Relaxed structures: monolayer ZrNCl on Ag(111)

The learned potential PET-MAD placed the sheet on the contact. DFT then relaxed the sheet and the contact's outer planes.

The sheet on a slab of the contact (Ag76Cl24N24Zr24), relaxed in r2SCAN+rVV10:
148
Lattice="0 12.4834 0 -10.8109 -6.2417 0 0 0 30.467" pbc="T T F"
Ag -9.673 -3.614 7.042
Ag -6.828 -3.285 7.042
Ag -8.535 -0.986 7.042
Ag -5.69 -0.657 7.042
Ag -2.845 -0.329 7.042
Ag 0 0 7.042
Ag -10.242 1.314 7.042
Ag -7.397 1.643 7.042
Ag -4.552 1.971 7.042
Ag -1.707 2.3 7.042
Ag -9.104 3.942 7.042
Ag -6.259 4.271 7.042
Ag -3.414 4.599 7.042
Ag -0.569 4.928 7.042
Ag -7.966 6.57 7.042
Ag -5.121 6.899 7.042
Ag -2.276 7.227 7.042
Ag -3.983 9.527 7.042
Ag -1.138 9.855 7.042
Ag -9.483 -5.256 9.411
Ag -8.345 -2.628 9.411
Ag -5.5 -2.3 9.411
Ag -10.052 -0.328 9.411
Ag -7.207 0 9.411
Ag -4.362 0.329 9.411
Ag -1.517 0.657 9.411
Ag -8.914 2.3 9.411
Ag -6.069 2.628 9.411
Ag -3.224 2.957 9.411
Ag -0.379 3.285 9.411
Ag -10.621 4.599 9.411
Ag -7.776 4.928 9.411
Ag -4.931 5.256 9.411
Ag -2.086 5.585 9.411
Ag -6.638 7.556 9.411
Ag -3.793 7.884 9.411
Ag -0.948 8.213 9.411
Ag -2.655 10.512 9.411
Ag -8.156 -4.271 11.767
Ag -9.863 -1.971 11.767
Ag -7.018 -1.643 11.767
Ag -4.173 -1.314 11.767
Ag -8.725 0.657 11.767
Ag -5.88 0.986 11.767
Ag -3.035 1.314 11.767
Ag -0.19 1.643 11.767
Ag -10.432 2.957 11.767
Ag -7.587 3.285 11.767
Ag -4.742 3.614 11.767
Ag -1.897 3.942 11.767
Ag -9.294 5.585 11.767
Ag -6.449 5.913 11.767
Ag -3.604 6.242 11.767
Ag -0.759 6.57 11.767
Ag -5.311 8.541 11.767
Ag -2.466 8.87 11.767
Ag -1.328 11.498 11.767
Ag -9.671 -3.613 14.127
Ag -6.826 -3.285 14.123
Ag -8.535 -0.987 14.125
Ag -5.691 -0.658 14.122
Ag -2.846 -0.327 14.126
Ag 0.001 0.002 14.132
Ag -10.244 1.313 14.132
Ag -7.398 1.64 14.131
Ag -4.552 1.969 14.125
Ag -1.707 2.3 14.125
Ag -9.104 3.942 14.135
Ag -6.258 4.269 14.132
Ag -3.413 4.598 14.124
Ag -0.569 4.927 14.124
Ag -7.963 6.571 14.132
Ag -5.119 6.899 14.126
Ag -2.277 7.228 14.126
Ag -3.984 9.528 14.123
Ag -1.14 9.857 14.132
Cl -9.107 -2.386 17.206
Cl -5.503 -2.385 17.206
Cl -7.306 0.74 17.206
Cl -3.702 0.736 17.206
Cl -0.098 0.732 17.207
Cl -9.107 3.858 17.207
Cl -5.507 3.86 17.207
Cl -1.9 3.857 17.206
Cl -7.309 6.976 17.207
Cl -3.701 6.979 17.206
Cl -0.094 6.981 17.207
Cl -1.896 10.098 17.207
Zr -7.306 -3.424 19.044
Zr -9.107 -0.302 19.045
Zr -5.502 -0.304 19.044
Zr -1.899 -0.304 19.045
Zr -7.304 2.817 19.046
Zr -3.7 2.817 19.045
Zr -0.098 2.818 19.045
Zr -9.107 5.939 19.046
Zr -5.504 5.937 19.045
Zr -1.901 5.938 19.046
Zr -3.702 9.058 19.044
Zr -0.098 9.059 19.046
N -9.108 -4.464 19.477
N -7.305 -1.343 19.475
N -3.701 -1.345 19.475
N -9.107 1.778 19.477
N -5.502 1.777 19.476
N -1.899 1.776 19.476
N -7.306 4.898 19.477
N -3.702 4.897 19.476
N -0.098 4.899 19.476
N -5.505 8.018 19.476
N -1.9 8.018 19.476
N -0.097 11.139 19.478
N -7.306 -3.424 21.201
N -9.107 -0.303 21.201
N -5.503 -0.304 21.201
N -1.9 -0.304 21.201
N -7.304 2.817 21.202
N -3.701 2.817 21.201
N -0.098 2.818 21.201
N -9.107 5.939 21.202
N -5.504 5.938 21.201
N -1.9 5.938 21.201
N -3.702 9.058 21.201
N -0.098 9.058 21.202
Zr -9.107 -4.464 21.652
Zr -7.305 -1.344 21.651
Zr -3.701 -1.345 21.652
Zr -9.107 1.777 21.653
Zr -5.503 1.777 21.652
Zr -1.899 1.777 21.652
Zr -7.305 4.898 21.653
Zr -3.702 4.897 21.652
Zr -0.098 4.898 21.652
Zr -5.504 8.018 21.652
Zr -1.9 8.018 21.652
Zr -0.098 11.139 21.653
Cl -9.107 -2.384 23.457
Cl -5.503 -2.384 23.456
Cl -7.304 0.736 23.457
Cl -3.701 0.736 23.457
Cl -0.098 0.737 23.457
Cl -9.107 3.857 23.458
Cl -5.503 3.857 23.457
Cl -1.9 3.857 23.457
Cl -7.305 6.979 23.457
Cl -3.702 6.978 23.457
Cl -0.098 6.978 23.457
Cl -1.901 10.099 23.457

The sheet on a slab of the contact (Ag95Cl24N24Zr24), relaxed in r2SCAN+rVV10:
167
Lattice="0 12.4834 0 -10.8109 -6.2417 0 0 0 32.8755" pbc="T T F"
Ag -8.156 -4.271 7.136
Ag -9.863 -1.971 7.136
Ag -7.018 -1.643 7.136
Ag -4.173 -1.314 7.136
Ag -8.725 0.657 7.136
Ag -5.88 0.986 7.136
Ag -3.035 1.314 7.136
Ag -0.19 1.643 7.136
Ag -10.432 2.957 7.136
Ag -7.587 3.285 7.136
Ag -4.742 3.614 7.136
Ag -1.897 3.942 7.136
Ag -9.294 5.585 7.136
Ag -6.449 5.913 7.136
Ag -3.604 6.242 7.136
Ag -0.759 6.57 7.136
Ag -5.311 8.541 7.136
Ag -2.466 8.87 7.136
Ag -1.328 11.498 7.136
Ag -9.673 -3.614 9.492
Ag -6.828 -3.285 9.492
Ag -8.535 -0.986 9.492
Ag -5.69 -0.657 9.492
Ag -2.845 -0.329 9.492
Ag 0 0 9.492
Ag -10.242 1.314 9.492
Ag -7.397 1.643 9.492
Ag -4.552 1.971 9.492
Ag -1.707 2.3 9.492
Ag -9.104 3.942 9.492
Ag -6.259 4.271 9.492
Ag -3.414 4.599 9.492
Ag -0.569 4.928 9.492
Ag -7.966 6.57 9.492
Ag -5.121 6.899 9.492
Ag -2.276 7.227 9.492
Ag -3.983 9.527 9.492
Ag -1.138 9.855 9.492
Ag -9.483 -5.256 11.846
Ag -8.345 -2.628 11.846
Ag -5.5 -2.3 11.846
Ag -10.052 -0.328 11.846
Ag -7.207 0 11.846
Ag -4.362 0.329 11.846
Ag -1.517 0.657 11.846
Ag -8.914 2.3 11.846
Ag -6.069 2.628 11.846
Ag -3.224 2.957 11.846
Ag -0.379 3.285 11.846
Ag -10.621 4.599 11.846
Ag -7.776 4.928 11.846
Ag -4.931 5.256 11.846
Ag -2.086 5.585 11.846
Ag -6.638 7.556 11.846
Ag -3.793 7.884 11.846
Ag -0.948 8.213 11.846
Ag -2.655 10.512 11.846
Ag -8.156 -4.271 14.197
Ag -9.863 -1.971 14.197
Ag -7.018 -1.643 14.197
Ag -4.173 -1.314 14.197
Ag -8.725 0.657 14.197
Ag -5.88 0.986 14.197
Ag -3.035 1.314 14.197
Ag -0.19 1.643 14.197
Ag -10.432 2.957 14.197
Ag -7.587 3.285 14.197
Ag -4.742 3.614 14.197
Ag -1.897 3.942 14.197
Ag -9.294 5.585 14.197
Ag -6.449 5.913 14.197
Ag -3.604 6.242 14.197
Ag -0.759 6.57 14.197
Ag -5.311 8.541 14.197
Ag -2.466 8.87 14.197
Ag -1.328 11.498 14.197
Ag -9.671 -3.613 16.542
Ag -6.826 -3.286 16.538
Ag -8.535 -0.988 16.54
Ag -5.691 -0.659 16.537
Ag -2.846 -0.327 16.541
Ag 0.001 0.002 16.549
Ag -10.245 1.313 16.548
Ag -7.398 1.638 16.548
Ag -4.552 1.968 16.54
Ag -1.706 2.3 16.539
Ag -6.257 4.268 16.548
Ag -3.413 4.598 16.538
Ag -0.569 4.927 16.538
Ag -7.962 6.57 16.549
Ag -5.119 6.898 16.541
Ag -2.277 7.228 16.541
Ag -3.984 9.528 16.538
Ag -1.14 9.857 16.549
Ag -9.104 3.941 16.551
Cl -9.107 -2.383 19.544
Cl -5.503 -2.382 19.544
Cl -7.305 0.744 19.545
Cl -3.701 0.738 19.544
Cl -0.097 0.733 19.546
Cl -9.107 3.861 19.548
Cl -5.508 3.863 19.545
Cl -1.9 3.859 19.545
Cl -7.31 6.978 19.546
Cl -3.701 6.982 19.544
Cl -0.092 6.984 19.545
Cl -1.894 10.1 19.546
Zr -7.306 -3.421 21.392
Zr -9.107 -0.299 21.393
Zr -5.501 -0.301 21.392
Zr -1.898 -0.302 21.393
Zr -7.304 2.82 21.394
Zr -3.7 2.819 21.393
Zr -0.097 2.821 21.394
Zr -9.107 5.941 21.395
Zr -5.504 5.939 21.394
Zr -1.901 5.94 21.394
Zr -3.702 9.06 21.392
Zr -0.098 9.061 21.395
N -9.108 -4.462 21.82
N -7.305 -1.34 21.818
N -3.7 -1.343 21.819
N -9.106 1.781 21.822
N -5.502 1.78 21.82
N -1.898 1.779 21.82
N -7.306 4.9 21.822
N -3.702 4.899 21.82
N -0.098 4.902 21.82
N -5.505 8.02 21.819
N -1.9 8.02 21.82
N -0.097 11.141 21.822
N -7.305 -3.421 23.546
N -9.107 -0.301 23.547
N -5.502 -0.301 23.546
N -1.899 -0.302 23.547
N -7.304 2.819 23.548
N -3.7 2.819 23.547
N -0.098 2.821 23.547
N -9.107 5.941 23.549
N -5.503 5.94 23.547
N -1.9 5.94 23.547
N -3.702 9.06 23.546
N -0.098 9.061 23.549
Zr -9.107 -4.461 23.998
Zr -7.304 -1.341 23.997
Zr -3.701 -1.342 23.997
Zr -9.106 1.78 23.999
Zr -5.502 1.779 23.998
Zr -1.899 1.779 23.998
Zr -7.305 4.9 23.999
Zr -3.701 4.9 23.998
Zr -0.097 4.901 23.998
Zr -5.504 8.021 23.997
Zr -1.9 8.021 23.998
Zr -0.097 11.142 23.999
Cl -9.106 -2.381 25.803
Cl -5.503 -2.382 25.802
Cl -7.304 0.738 25.803
Cl -3.701 0.738 25.803
Cl -0.098 0.74 25.804
Cl -9.107 3.86 25.804
Cl -5.502 3.86 25.803
Cl -1.899 3.86 25.803
Cl -7.304 6.982 25.803
Cl -3.702 6.981 25.803
Cl -0.098 6.98 25.803
Cl -1.901 10.101 25.803
